Ti4Pd3Au (Pm)

Ti4Pd3Au was derived from Zr4Pd3Au (Pm; itself a constructed crystal) by replacing Zr by Ti.

The DFT code relaxed the cell in r2SCAN, with the DFT code's soft PAW datasets, plane waves to 500 eV, Gaussian smearing of 0.1 eV. A copy was also relaxed with the hybrid HSE06, PBEsol and the machine-learned potential MACE-MPA-0.

Computing times, on virtual CPUs of a shared AMD EPYC server
Method | k-points | One run
r2SCAN | 7×8×6 | 87 s on 4 CPUs
PBEsol | 7×8×6 | 2.8 min on 1 CPU
r2SCAN+D3(BJ)-ATM | 7×8×6 | 2 min on 2 CPUs
HSE06 | 6×7×5 | 2.3 min on 8 CPUs
MACE-MPA-0 | n/a | under 1 s on 1 CPU
One run is the wall time to compute the 8-atom cell from scratch, at fixed geometry with those k-points, plus any analysis of its bands, orbitals and charges, which differs between methods.

The cell's proportions changed by 24% as it relaxed. r2SCAN tends to overstate a metal's moments. HSE06 tends to make a metal's bands too wide and its moments too large, so a GGA is often nearer to measurement. The density of states is a broadened average over interpolated bands, and can be 20% or more from the value at the Fermi level itself. The spins were started parallel, and another order may lie lower.

The crystal is monoclinic (Pm). Its primitive cell in POSCAR format:
Ti4Pd3Au
1.0
5.5495 0 0.0724
0 4.536 0
-0.0005 0 5.0438
Ti Pd Au
4 3 1
Direct
0.0215 0 0.0618
0.7656 0 0.5327
0.506 0.5 0.8055
0.2651 0.5 0.2789
0.5208 0 0.0791
0.2749 0 0.5861
0.7595 0.5 0.2601
0.0066 0.5 0.7521

Formation energy (eV/atom): r2SCAN gives −0.502, PBEsol gives −0.502, MACE-MPA-0 gives −0.482
Spin moment per atom (μB): r2SCAN gives 0.32, HSE06 gives 0.45, PBEsol gives 0.08
Volume per atom (Å³): r2SCAN gives 15.87, PBEsol gives 15.49, MACE-MPA-0 gives 16.13
Bulk modulus (GPa): MACE-MPA-0 gives 136
Density of states at E_F (states/eV per atom): r2SCAN gives 0.83, HSE06 gives 0.47, PBEsol gives 1.37

It has no band gap in r2SCAN, and the states at the Fermi level are mainly Ti d. It has none in HSE06 either.

At 0 K, MACE-MPA-0 finds no imaginary vibration in a supercell of 64 atoms.